Relaxed structures: P-4m2 AlGaAs2(100) [zincblende (110)] on I-42d CuGaS2(101)

4 cells of AlGaAs2(100) on 3 of CuGaS2(101), with [021] along [1-3-1]; the film is strained by +3.4% and −0.4% in the plane and −1.1% along its normal. The learned potential PET-MAD placed the film on the substrate, for up to three pairs of terminations. DFT then relaxed up to 6 Å on each side of the interface, with the rest of the substrate held and the rest of the film rigid, and the same atoms of each slab alone.

The interface (24 Al, 48 As, 30 Cu, 54 Ga and 60 S atoms), relaxed in r2SCAN+rVV10:
216
Lattice="7.9583 5.8653 0 -7.9583 5.8653 0 0 0 60.48" pbc="T T F"
S -6.631 5.031 7.144
S -1.326 5.031 7.144
S 3.98 5.031 7.144
S 1.266 2.735 8.131
S -1.387 8.601 8.131
S 3.919 8.601 8.131
Ga -5.686 6.636 8.269
Ga -0.381 6.636 8.269
Ga 4.925 6.636 8.269
Ga -2.661 4.394 8.823
Ga 2.645 4.394 8.823
Ga -0.008 10.259 8.823
S -3.904 6.236 9.552
S 1.401 6.236 9.552
S 6.707 6.236 9.552
Cu 0.099 2.175 10.012
Cu -2.554 8.04 10.012
Cu 2.752 8.04 10.012
S -1.339 3.873 10.653
S 3.967 3.873 10.653
S 1.314 9.738 10.653
Cu -5.339 5.646 11.234
Cu -0.033 5.646 11.234
Cu 5.272 5.646 11.234
S 1.327 1.569 11.846
S -1.326 7.435 11.846
S 3.98 7.435 11.846
Ga -2.653 3.332 12.435
Ga 2.653 3.332 12.435
Ga 0 9.197 12.435
S -3.982 5.098 13.027
S 1.324 5.098 13.027
S 6.629 5.098 13.027
Ga 0 0.999 13.618
Ga -2.653 6.865 13.618
Ga 2.653 6.865 13.618
S -1.326 2.767 14.212
S -3.979 8.632 14.212
S 1.326 8.632 14.212
Cu -5.306 4.532 14.801
Cu 0 4.532 14.801
Cu 5.306 4.532 14.801
S -6.629 6.298 15.393
S -1.324 6.298 15.393
S 3.982 6.298 15.393
Cu -2.653 2.199 15.984
Cu 2.653 2.199 15.984
Cu 0 8.065 15.984
S -3.979 3.964 16.574
S 1.326 3.964 16.574
S -1.326 9.83 16.574
Ga -2.653 5.732 17.167
Ga 2.653 5.732 17.167
Ga 0 11.597 17.167
S -1.329 1.633 17.759
S -3.982 7.498 17.759
S 1.324 7.498 17.759
Ga 0 3.399 18.35
Ga -2.653 9.264 18.35
Ga 2.653 9.264 18.35
S -6.632 5.166 18.944
S -1.326 5.166 18.944
S 3.979 5.166 18.944
Cu -5.306 6.931 19.533
Cu 0 6.932 19.533
Cu 5.306 6.931 19.533
S 1.329 2.832 20.125
S -1.324 8.698 20.125
S 3.982 8.698 20.125
Cu -2.653 4.599 20.716
Cu 2.653 4.599 20.716
Cu 0 10.464 20.716
S -3.979 6.364 21.306
S 1.326 6.364 21.306
S 6.632 6.364 21.306
Ga 0 2.266 21.899
Ga -2.653 8.131 21.899
Ga 2.653 8.131 21.899
S -1.329 4.032 22.491
S 3.977 4.032 22.491
S 1.324 9.898 22.491
Ga -5.306 5.798 23.082
Ga 0 5.798 23.082
Ga 5.306 5.799 23.082
S 1.326 1.701 23.676
S -1.326 7.566 23.676
S 3.979 7.566 23.676
Cu -2.653 3.466 24.265
Cu 2.653 3.466 24.265
Cu 0 9.331 24.265
S 1.352 5.233 24.837
S 6.666 5.253 24.821
S -3.98 5.245 24.852
Cu 2.632 7.023 25.436
Cu -2.635 6.995 25.47
Cu 0.108 1.089 25.551
S -1.281 2.856 25.991
S -4.021 8.721 26.047
S 1.338 8.799 26.023
Ga 5.289 4.642 26.518
Ga 0.053 4.616 26.606
Ga -5.294 4.689 26.64
S -1.245 6.414 27.19
S 3.967 6.397 27.174
S -6.629 6.393 27.446
Ga -2.661 2.31 27.728
Ga -0.018 8.241 27.791
Ga 2.734 2.28 27.942
S -3.797 4.204 28.286
S -1.355 10.037 28.282
S 1.299 4.031 28.44
Cu 2.813 5.687 28.983
Cu -2.296 5.822 29.132
Cu 7.873 5.884 29.239
S 1.476 7.705 29.426
S -3.616 7.816 29.554
S -1.555 1.815 29.652
Cu -0.554 3.816 29.751
Cu 2.618 9.531 29.821
Cu 4.819 4.202 29.923
As -1.041 5.448 31.327
As 3.19 5.39 31.37
Al 1.058 6.702 31.431
As -1.018 10.882 31.444
Al -3.204 6.673 31.511
Al 5.22 6.743 31.505
As -5.054 5.144 31.556
Al -7.055 6.407 31.785
As 1.011 2.458 33.294
Ga 3.087 3.847 33.318
Ga -1.004 3.924 33.322
As -2.908 2.407 33.4
As 1.07 8.132 33.43
As -2.957 8.196 33.408
Ga -4.957 3.757 33.511
Ga -0.9 9.562 33.478
Al 1.033 0.923 35.326
As 3.049 5.269 35.35
As -4.948 5.296 35.412
As -0.953 5.289 35.373
As 7.026 5.274 35.371
Al -2.952 6.732 35.386
Al 1.053 6.703 35.401
Al 5.041 6.745 35.353
As -2.934 2.348 37.347
As 1.045 2.348 37.347
Ga -4.924 3.811 37.347
Ga -0.944 3.811 37.347
Ga 3.035 3.811 37.347
As -2.934 8.213 37.347
As 1.045 8.213 37.347
Ga -0.944 9.676 37.347
Al 1.045 0.879 39.324
As -4.924 5.285 39.324
As -0.945 5.285 39.324
As 3.034 5.285 39.324
As 7.013 5.285 39.324
Al -2.935 6.744 39.324
Al 1.045 6.744 39.324
Al 5.024 6.744 39.324
As -2.934 2.348 41.3
As 1.045 2.348 41.3
Ga -4.924 3.811 41.3
Ga -0.944 3.811 41.3
Ga 3.035 3.811 41.3
As -2.934 8.213 41.3
As 1.045 8.213 41.3
Ga -0.944 9.676 41.3
Al 1.045 0.879 43.277
As -4.924 5.285 43.277
As -0.945 5.285 43.277
As 3.034 5.285 43.277
As 7.013 5.285 43.277
Al -2.935 6.744 43.277
Al 1.045 6.744 43.277
Al 5.024 6.744 43.277
As -2.934 2.348 45.253
As 1.045 2.348 45.253
Ga -4.924 3.811 45.253
Ga -0.944 3.811 45.253
Ga 3.035 3.811 45.253
As -2.934 8.213 45.253
As 1.045 8.213 45.253
Ga -0.944 9.676 45.253
Al 1.045 0.879 47.23
As -4.924 5.285 47.23
As -0.945 5.285 47.23
As 3.034 5.285 47.23
As 7.013 5.285 47.23
Al -2.935 6.744 47.23
Al 1.045 6.744 47.23
Al 5.024 6.744 47.23
As -2.931 2.318 49.225
As 1.048 2.318 49.225
Ga -4.919 3.797 49.188
Ga -0.94 3.797 49.188
Ga 3.039 3.797 49.188
As -2.931 8.184 49.225
As 1.048 8.184 49.225
Ga -0.94 9.662 49.188
As -4.925 5.301 51.167
As -0.946 5.301 51.167
As 3.033 5.301 51.167
As 7.012 5.301 51.167
Al 1.045 0.89 51.271
Al -2.934 6.755 51.271
Al 1.045 6.755 51.271
Al 5.024 6.755 51.271
Ga -0.947 3.398 52.672
Ga 3.032 3.398 52.672
Ga -0.947 9.264 52.672
Ga 3.032 9.264 52.672
As -2.937 2.206 53.359
As 1.042 2.206 53.359
As -2.937 8.071 53.359
As 1.042 8.071 53.359

The strained slab of P-4m2 AlGaAs2(100) [zincblende (110)] alone (24 Al, 48 As and 24 Ga atoms), relaxed in r2SCAN+rVV10:
96
Lattice="7.9583 5.8653 0 -7.9583 5.8653 0 0 0 35.84" pbc="T T F"
As -4.919 5.124 6.846
As -0.94 5.124 6.846
As 3.039 5.124 6.846
As -0.94 10.989 6.846
Al -6.909 6.322 7.51
Al -2.93 6.322 7.51
Al 1.049 6.322 7.51
Al 5.029 6.322 7.51
Ga -4.917 3.823 8.946
Ga -0.938 3.823 8.947
Ga 3.041 3.823 8.947
Ga -0.938 9.688 8.946
As -2.927 2.358 9.02
As 1.052 2.358 9.019
As -2.928 8.223 9.02
As 1.052 8.223 9.02
Al 1.051 0.865 11.011
As -4.917 5.255 10.986
As -0.938 5.255 10.986
As 3.041 5.255 10.986
As 7.02 5.255 10.986
Al -2.928 6.73 11.011
Al 1.052 6.73 11.011
Al 5.031 6.73 11.011
As -2.927 2.34 12.977
As 1.052 2.34 12.977
Ga -4.917 3.803 12.977
Ga -0.938 3.803 12.977
Ga 3.042 3.803 12.977
As -2.927 8.205 12.977
As 1.052 8.205 12.977
Ga -0.937 9.668 12.977
Al 1.052 0.871 14.953
As -4.917 5.277 14.953
As -0.938 5.277 14.953
As 3.041 5.277 14.953
As 7.02 5.277 14.953
Al -2.928 6.736 14.953
Al 1.052 6.736 14.953
Al 5.031 6.736 14.953
As -2.927 2.34 16.93
As 1.052 2.34 16.93
Ga -4.917 3.803 16.93
Ga -0.938 3.803 16.93
Ga 3.042 3.803 16.93
As -2.927 8.205 16.93
As 1.052 8.205 16.93
Ga -0.937 9.668 16.93
Al 1.052 0.871 18.906
As -4.917 5.277 18.906
As -0.938 5.277 18.906
As 3.041 5.277 18.906
As 7.02 5.277 18.906
Al -2.928 6.736 18.906
Al 1.052 6.736 18.906
Al 5.031 6.736 18.906
As -2.927 2.34 20.883
As 1.052 2.34 20.883
Ga -4.917 3.803 20.883
Ga -0.938 3.803 20.883
Ga 3.042 3.803 20.883
As -2.927 8.205 20.883
As 1.052 8.205 20.883
Ga -0.937 9.668 20.883
Al 1.052 0.871 22.859
As -4.917 5.277 22.86
As -0.938 5.277 22.86
As 3.041 5.277 22.86
As 7.02 5.277 22.86
Al -2.928 6.736 22.859
Al 1.052 6.736 22.859
Al 5.031 6.736 22.859
Ga -4.912 3.789 24.817
Ga -0.933 3.789 24.817
Ga 3.046 3.789 24.817
Ga -0.933 9.654 24.817
As -2.924 2.31 24.854
As 1.055 2.31 24.854
As -2.924 8.176 24.854
As 1.055 8.176 24.854
As -4.918 5.294 26.797
As -0.939 5.294 26.797
As 3.04 5.294 26.797
As 7.019 5.294 26.797
Al 1.052 0.882 26.901
Al -2.927 6.747 26.901
Al 1.052 6.747 26.901
Al 5.031 6.747 26.901
Ga -0.94 3.39 28.302
Ga 3.039 3.39 28.302
Ga -0.94 9.256 28.302
Ga 3.039 9.256 28.302
As -2.93 2.198 28.989
As 1.049 2.198 28.989
As -2.93 8.063 28.989
As 1.049 8.063 28.989

The interface (24 Al, 48 As, 30 Cu, 54 Ga and 60 S atoms), relaxed in r2SCAN+rVV10:
216
Lattice="7.9583 5.8653 0 -7.9583 5.8653 0 0 0 60.48" pbc="T T F"
S -1.647 1.563 7.156
S -4.299 7.428 7.156
S 1.006 7.428 7.156
Cu -0.073 0.267 7.71
Cu -2.726 6.132 7.71
Cu 2.58 6.132 7.71
Cu -0.305 2.854 8.362
Cu -2.958 8.719 8.362
Cu 2.348 8.719 8.362
S -6.537 4.95 8.662
S -1.231 4.95 8.662
S 4.074 4.95 8.662
Ga -5.22 6.821 9.113
Ga 0.085 6.821 9.113
Ga 5.391 6.821 9.113
S 1.361 2.685 9.819
S -1.292 8.55 9.819
S 4.013 8.55 9.819
Ga -2.66 4.486 10.408
Ga 2.645 4.486 10.408
Ga -0.008 10.351 10.408
S -3.987 6.245 10.993
S 1.318 6.245 10.993
S 6.624 6.245 10.993
Cu 0.001 2.138 11.57
Cu -2.652 8.004 11.57
Cu 2.654 8.004 11.57
S -1.324 3.899 12.169
S 3.982 3.899 12.169
S 1.329 9.764 12.169
Cu -5.306 5.665 12.761
Cu 0 5.665 12.761
Cu 5.306 5.665 12.761
S 1.326 1.565 13.35
S -1.326 7.43 13.35
S 3.979 7.43 13.35
Ga -2.653 3.332 13.944
Ga 2.653 3.332 13.944
Ga 0 9.197 13.944
S -3.982 5.098 14.535
S 1.324 5.098 14.535
S 6.629 5.098 14.535
Ga 0 0.999 15.127
Ga -2.653 6.865 15.127
Ga 2.653 6.865 15.127
S -1.326 2.767 15.72
S -3.979 8.632 15.72
S 1.326 8.632 15.72
Cu -5.306 4.532 16.31
Cu 0 4.532 16.31
Cu 5.306 4.532 16.31
S -6.629 6.298 16.901
S -1.324 6.298 16.901
S 3.982 6.298 16.901
Cu -2.653 2.199 17.493
Cu 2.653 2.199 17.493
Cu 0 8.065 17.493
S -3.979 3.964 18.082
S 1.326 3.964 18.082
S -1.326 9.83 18.082
Ga -2.653 5.732 18.676
Ga 2.653 5.732 18.676
Ga 0 11.597 18.676
S -1.329 1.633 19.267
S -3.982 7.498 19.267
S 1.324 7.498 19.267
Ga 0 3.399 19.858
Ga -2.653 9.264 19.858
Ga 2.653 9.264 19.858
S -6.632 5.166 20.452
S -1.326 5.166 20.452
S 3.979 5.166 20.452
Cu -5.306 6.931 21.042
Cu 0 6.932 21.042
Cu 5.306 6.931 21.042
S 1.329 2.832 21.633
S -1.324 8.698 21.633
S 3.982 8.698 21.633
Cu -2.653 4.599 22.224
Cu 2.653 4.599 22.224
Cu 0 10.464 22.224
S -3.979 6.364 22.814
S 1.326 6.364 22.814
S 6.632 6.364 22.814
Ga 0 2.266 23.407
Ga -2.653 8.131 23.407
Ga 2.653 8.131 23.407
S -1.329 4.032 23.999
S 3.977 4.032 23.999
S 1.324 9.898 23.999
Ga -5.314 5.799 24.583
Ga -0.018 5.806 24.564
Ga 5.315 5.804 24.591
S 1.311 1.683 25.219
S -1.308 7.584 25.185
S 3.985 7.586 25.163
Cu 2.59 3.495 25.736
Cu -2.545 3.395 25.845
Cu 0.1 9.288 25.838
S -3.947 5.17 26.302
S 6.725 5.23 26.3
S 1.289 5.269 26.34
Cu -2.702 6.976 26.879
Cu 2.527 7.097 26.862
Cu 0.037 1.134 27.073
S -3.973 8.785 27.441
S -1.312 2.851 27.678
S 1.311 8.826 27.742
Ga 5.253 4.767 27.957
Ga -0.064 4.693 28.088
Ga -5.133 4.681 28.167
S 3.996 6.498 28.462
S -1.433 6.464 28.682
S -6.454 6.423 28.84
Ga 2.869 2.485 29.358
Ga -0.127 8.287 29.49
Ga -2.64 2.172 29.625
S 1.376 4.213 29.817
S -1.562 10.1 29.844
S -3.748 4.245 29.937
Al -2.324 5.9 30.976
Al -6.391 6.172 31.292
As -0.526 1.575 31.363
As -4.245 7.424 31.417
Al 1.858 5.753 31.477
As 3.909 7.064 31.57
As -0.144 7.156 31.6
Al 5.877 5.631 31.699
As -2.264 4.5 33.193
As 1.758 10.281 33.166
Ga 3.796 8.786 33.32
Ga -0.352 2.962 33.361
As 1.739 4.315 33.439
Ga 3.734 2.913 33.469
Ga -0.123 8.729 33.475
As -2.158 10.066 33.586
As -0.241 1.457 35.326
Al -6.228 5.808 35.274
Al -2.226 5.822 35.295
As 3.743 7.345 35.342
Al 1.791 5.835 35.369
Al 5.734 5.872 35.387
As -4.23 7.25 35.372
As -0.204 7.252 35.406
Ga -0.234 2.904 37.324
Ga 3.745 2.904 37.324
As -2.224 4.367 37.324
As 1.755 4.367 37.324
As 5.734 4.367 37.324
Ga -0.234 8.77 37.324
Ga 3.745 8.77 37.324
As 1.755 10.232 37.324
As -0.235 1.43 39.301
Al -6.203 5.836 39.3
Al -2.224 5.836 39.3
Al 1.755 5.836 39.3
Al 5.734 5.836 39.3
As -4.214 7.295 39.301
As -0.235 7.295 39.301
As 3.745 7.295 39.301
Ga -0.234 2.904 41.277
Ga 3.745 2.904 41.277
As -2.224 4.367 41.277
As 1.755 4.367 41.277
As 5.734 4.367 41.277
Ga -0.234 8.77 41.277
Ga 3.745 8.77 41.277
As 1.755 10.232 41.277
As -0.235 1.43 43.254
Al -6.203 5.836 43.254
Al -2.224 5.836 43.254
Al 1.755 5.836 43.254
Al 5.734 5.836 43.254
As -4.214 7.295 43.254
As -0.235 7.295 43.254
As 3.745 7.295 43.254
Ga -0.234 2.904 45.23
Ga 3.745 2.904 45.23
As -2.224 4.367 45.23
As 1.755 4.367 45.23
As 5.734 4.367 45.23
Ga -0.234 8.77 45.23
Ga 3.745 8.77 45.23
As 1.755 10.232 45.23
As -0.235 1.43 47.207
Al -6.203 5.836 47.207
Al -2.224 5.836 47.207
Al 1.755 5.836 47.207
Al 5.734 5.836 47.207
As -4.214 7.295 47.207
As -0.235 7.295 47.207
As 3.745 7.295 47.207
Ga -0.23 2.918 49.164
Ga 3.749 2.918 49.164
As -2.221 4.397 49.202
As 1.759 4.397 49.202
As 5.738 4.397 49.202
Ga -0.23 8.783 49.164
Ga 3.749 8.783 49.164
As 1.759 10.262 49.202
As -0.235 1.413 51.144
As -4.215 7.279 51.144
As -0.236 7.279 51.144
As 3.744 7.279 51.144
Al -6.203 5.825 51.248
Al -2.224 5.825 51.248
Al 1.755 5.825 51.248
Al 5.734 5.825 51.248
Ga -4.216 3.317 52.649
Ga -0.237 3.317 52.649
Ga 3.742 3.317 52.649
Ga -0.237 9.182 52.649
As -2.227 4.509 53.336
As 1.752 4.509 53.336
As 5.731 4.509 53.336
As 1.752 10.374 53.336

The interface (24 Al, 48 As, 30 Cu, 54 Ga and 60 S atoms), relaxed in r2SCAN+rVV10:
216
Lattice="7.9583 5.8653 0 -7.9583 5.8653 0 0 0 60.48" pbc="T T F"
S -6.631 5.031 7.08
S -1.326 5.031 7.08
S 3.98 5.031 7.08
S 1.266 2.735 8.068
S -1.387 8.601 8.068
S 3.919 8.601 8.068
Ga -5.686 6.636 8.206
Ga -0.381 6.636 8.206
Ga 4.925 6.636 8.206
Ga -2.661 4.394 8.76
Ga 2.645 4.394 8.76
Ga -0.008 10.259 8.76
S -3.904 6.236 9.489
S 1.401 6.236 9.489
S 6.707 6.236 9.489
Cu 0.099 2.175 9.949
Cu -2.554 8.04 9.949
Cu 2.752 8.04 9.949
S -1.339 3.873 10.59
S 3.967 3.873 10.59
S 1.314 9.738 10.59
Cu -5.339 5.646 11.171
Cu -0.033 5.646 11.171
Cu 5.272 5.646 11.171
S 1.327 1.569 11.783
S -1.326 7.435 11.783
S 3.98 7.435 11.783
Ga -2.653 3.332 12.372
Ga 2.653 3.332 12.372
Ga 0 9.197 12.372
S -3.982 5.098 12.964
S 1.324 5.098 12.964
S 6.629 5.098 12.964
Ga 0 0.999 13.555
Ga -2.653 6.865 13.555
Ga 2.653 6.865 13.555
S -1.326 2.767 14.149
S -3.979 8.632 14.149
S 1.326 8.632 14.149
Cu -5.306 4.532 14.738
Cu 0 4.532 14.738
Cu 5.306 4.532 14.738
S -6.629 6.298 15.33
S -1.324 6.298 15.33
S 3.982 6.298 15.33
Cu -2.653 2.199 15.921
Cu 2.653 2.199 15.921
Cu 0 8.065 15.921
S -3.979 3.964 16.51
S 1.326 3.964 16.51
S -1.326 9.83 16.51
Ga -2.653 5.732 17.104
Ga 2.653 5.732 17.104
Ga 0 11.597 17.104
S -1.329 1.633 17.696
S -3.982 7.498 17.696
S 1.324 7.498 17.696
Ga 0 3.399 18.287
Ga -2.653 9.264 18.287
Ga 2.653 9.264 18.287
S -6.632 5.166 18.881
S -1.326 5.166 18.881
S 3.979 5.166 18.881
Cu -5.306 6.931 19.47
Cu 0 6.932 19.47
Cu 5.306 6.931 19.47
S 1.329 2.832 20.062
S -1.324 8.698 20.062
S 3.982 8.698 20.062
Cu -2.653 4.599 20.653
Cu 2.653 4.599 20.653
Cu 0 10.464 20.653
S -3.979 6.364 21.242
S 1.326 6.364 21.242
S 6.632 6.364 21.242
Ga 0 2.266 21.836
Ga -2.653 8.131 21.836
Ga 2.653 8.131 21.836
S -1.329 4.032 22.427
S 3.977 4.032 22.427
S 1.324 9.898 22.427
Ga -5.306 5.798 23.019
Ga 0 5.798 23.019
Ga 5.306 5.799 23.019
S 1.326 1.701 23.613
S -1.326 7.566 23.613
S 3.979 7.566 23.613
Cu -2.653 3.466 24.202
Cu 2.653 3.466 24.202
Cu 0 9.331 24.202
S -3.957 5.239 24.777
S 1.349 5.239 24.777
S 6.64 5.247 24.778
Cu 0.046 1.119 25.425
Cu -2.666 7.025 25.388
Cu 2.72 6.965 25.442
S -1.346 2.851 25.947
S 1.367 8.742 25.935
S -4.003 8.777 25.995
Ga -0.011 4.625 26.496
Ga 5.282 4.679 26.524
Ga -5.253 4.624 26.552
S -1.317 6.405 27.12
S -6.513 6.449 27.16
S 3.957 6.388 27.293
Ga 0.016 8.176 27.691
Ga -2.583 2.273 27.803
Ga 2.688 2.375 27.85
S -1.192 10.057 28.171
S -3.934 4.072 28.334
S 1.213 4.086 28.333
Cu -0.186 0.307 28.619
Cu -2.493 5.755 28.956
Cu 2.53 5.847 28.993
S -3.75 7.731 29.487
S 1.178 7.648 29.556
S -1.381 1.832 29.685
Cu -0.691 3.973 29.663
Cu 2.346 9.495 29.749
Cu -2.532 9.51 29.867
As -1.744 5.359 31.31
As 2.212 5.137 31.391
As -5.878 5.221 31.389
As 6.024 5.003 31.628
Ga -3.907 6.624 31.561
Ga 0.3 6.665 31.597
Ga -0.005 0.574 31.657
Ga 4.124 6.382 32.014
Al -1.779 3.849 33.303
As 0.152 2.319 33.379
Al 2.194 3.735 33.397
As 4.155 8.306 33.444
Al 2.113 9.713 33.425
As -3.82 8.12 33.499
As 0.206 8.193 33.501
Al -1.83 9.536 33.604
Ga 0.166 0.859 35.41
As -5.812 5.25 35.441
As -1.803 5.221 35.384
As 2.171 5.215 35.398
Ga 0.191 6.681 35.436
Ga 4.143 6.726 35.421
As 6.137 5.264 35.47
Ga -3.809 6.663 35.455
As 0.173 2.312 37.401
Al -1.817 3.771 37.401
Al 2.162 3.771 37.401
As -3.807 8.177 37.401
As 0.173 8.177 37.401
As 4.152 8.177 37.401
Al -1.817 9.636 37.401
Al 2.162 9.636 37.401
Ga 0.173 0.837 39.377
As -5.796 5.24 39.377
As -1.817 5.24 39.377
As 2.162 5.24 39.377
As 6.141 5.24 39.377
Ga -3.806 6.702 39.377
Ga 0.173 6.702 39.377
Ga 4.152 6.702 39.377
As 0.173 2.312 41.354
Al -1.817 3.771 41.354
Al 2.162 3.771 41.354
As -3.807 8.177 41.354
As 0.173 8.177 41.354
As 4.152 8.177 41.354
Al -1.817 9.636 41.354
Al 2.162 9.636 41.354
Ga 0.173 0.837 43.33
As -5.796 5.24 43.33
As -1.817 5.24 43.33
As 2.162 5.24 43.33
As 6.141 5.24 43.33
Ga -3.806 6.702 43.33
Ga 0.173 6.702 43.33
Ga 4.152 6.702 43.33
As 0.173 2.312 45.307
Al -1.817 3.771 45.307
Al 2.162 3.771 45.307
As -3.807 8.177 45.307
As 0.173 8.177 45.307
As 4.152 8.177 45.307
Al -1.817 9.636 45.307
Al 2.162 9.636 45.307
Ga 0.173 0.837 47.283
As -5.796 5.24 47.284
As -1.817 5.24 47.284
As 2.162 5.24 47.284
As 6.141 5.24 47.284
Ga -3.806 6.702 47.283
Ga 0.173 6.702 47.283
Ga 4.152 6.702 47.283
Al -1.818 3.761 49.249
Al 2.162 3.761 49.249
Al -1.818 9.627 49.249
Al 2.162 9.627 49.249
As 0.171 2.292 49.268
As -3.808 8.158 49.268
As 0.171 8.158 49.268
As 4.15 8.158 49.268
As -5.796 5.256 51.231
As -1.817 5.256 51.231
As 2.162 5.256 51.231
As 6.141 5.256 51.231
Ga 0.174 0.859 51.309
Ga -3.805 6.724 51.309
Ga 0.174 6.724 51.309
Ga 4.153 6.724 51.309
Al -1.825 3.367 52.758
Al 2.154 3.367 52.758
Al -1.825 9.232 52.758
Al 2.154 9.232 52.758
As 0.164 2.162 53.411
As -3.815 8.027 53.411
As 0.164 8.027 53.411
As 4.143 8.027 53.411

The strained slab of P-4m2 AlGaAs2(100) [zincblende (110)] alone (24 Al, 48 As and 24 Ga atoms), relaxed in r2SCAN+rVV10:
96
Lattice="7.9583 5.8653 0 -7.9583 5.8653 0 0 0 35.84" pbc="T T F"
As -5.804 5.094 6.852
As -1.824 5.094 6.852
As 2.155 5.094 6.851
As 6.134 5.094 6.852
Ga 0.166 0.42 7.536
Ga -3.814 6.285 7.537
Ga 0.166 6.285 7.537
Ga 4.145 6.286 7.536
Al -1.821 3.779 8.939
Al 2.158 3.779 8.939
Al -1.821 9.644 8.939
Al 2.158 9.644 8.939
As 0.167 2.324 9.041
As -3.812 8.19 9.041
As 0.167 8.19 9.041
As 4.146 8.19 9.041
Ga 0.173 0.821 11.021
As -5.797 5.208 10.984
As -1.818 5.208 10.984
As 2.162 5.208 10.984
As 6.141 5.208 10.984
Ga -3.806 6.687 11.021
Ga 0.173 6.687 11.021
Ga 4.152 6.687 11.021
As 0.168 2.309 12.979
Al -1.821 3.768 12.978
Al 2.158 3.768 12.978
As -3.811 8.174 12.979
As 0.168 8.174 12.979
As 4.147 8.174 12.979
Al -1.821 9.633 12.978
Al 2.158 9.633 12.978
Ga 0.169 0.835 14.955
As -5.8 5.237 14.955
As -1.821 5.237 14.955
As 2.158 5.237 14.955
As 6.137 5.237 14.955
Ga -3.81 6.7 14.955
Ga 0.169 6.7 14.955
Ga 4.148 6.7 14.955
As 0.168 2.309 16.932
Al -1.821 3.768 16.931
Al 2.158 3.768 16.931
As -3.811 8.174 16.932
As 0.168 8.174 16.932
As 4.147 8.174 16.932
Al -1.821 9.633 16.931
Al 2.158 9.633 16.931
Ga 0.169 0.835 18.908
As -5.8 5.237 18.908
As -1.821 5.237 18.908
As 2.158 5.237 18.908
As 6.137 5.237 18.908
Ga -3.81 6.7 18.908
Ga 0.169 6.7 18.908
Ga 4.148 6.7 18.908
As 0.168 2.309 20.885
Al -1.821 3.768 20.884
Al 2.158 3.768 20.884
As -3.811 8.174 20.885
As 0.168 8.174 20.885
As 4.147 8.174 20.885
Al -1.821 9.633 20.884
Al 2.158 9.633 20.884
Ga 0.169 0.835 22.861
As -5.8 5.237 22.861
As -1.821 5.237 22.861
As 2.158 5.237 22.861
As 6.137 5.237 22.861
Ga -3.81 6.7 22.861
Ga 0.169 6.7 22.861
Ga 4.148 6.7 22.861
As 0.167 2.29 24.846
Al -1.822 3.759 24.827
Al 2.157 3.759 24.827
As -3.812 8.155 24.846
As 0.167 8.155 24.846
As 4.146 8.155 24.846
Al -1.822 9.624 24.827
Al 2.157 9.624 24.827
As -5.801 5.254 26.808
As -1.822 5.254 26.808
As 2.158 5.254 26.808
As 6.137 5.254 26.808
Ga 0.17 0.856 26.887
Ga -3.81 6.721 26.887
Ga 0.17 6.721 26.887
Ga 4.149 6.721 26.887
Al -1.829 3.364 28.336
Al 2.15 3.364 28.336
Al -1.829 9.229 28.336
Al 2.15 9.229 28.336
As 0.16 2.159 28.989
As -3.819 8.025 28.989
As 0.16 8.025 28.989
As 4.139 8.025 28.989
